Relaxed point defects in PaIr2B2C (I4/mmm)

Each is one defect in a periodic cell, named by the atoms that it adds and removes. Nearby atoms may have rearranged, and its site needn't be the most stable one. Unless it was free, the lattice is the bulk crystal's, which may come from another functional.

One interstitial H atom (B4C2HIr4Pa2), relaxed in r2SCAN with the lattice free:
13
Lattice="3.8261 3.8576 0 3.8313 -3.8628 0 -1.9157 1.9314 -5.1489" pbc="T T T"
Pa 1.936 1.837 -5.087
Pa 5.668 1.921 -5.087
B 3.787 -0.029 -3.674
B 3.817 3.787 -3.674
Ir -0.027 1.882 -2.662
Ir 1.889 -0.05 -2.586
Ir 1.886 3.81 -2.649
Ir 3.802 1.879 -2.549
B 5.727 1.807 -1.572
B 1.877 1.951 -1.572
H 1.889 -0.05 -0.87
C 5.721 -1.743 -0.047
C 5.714 1.638 -0.047
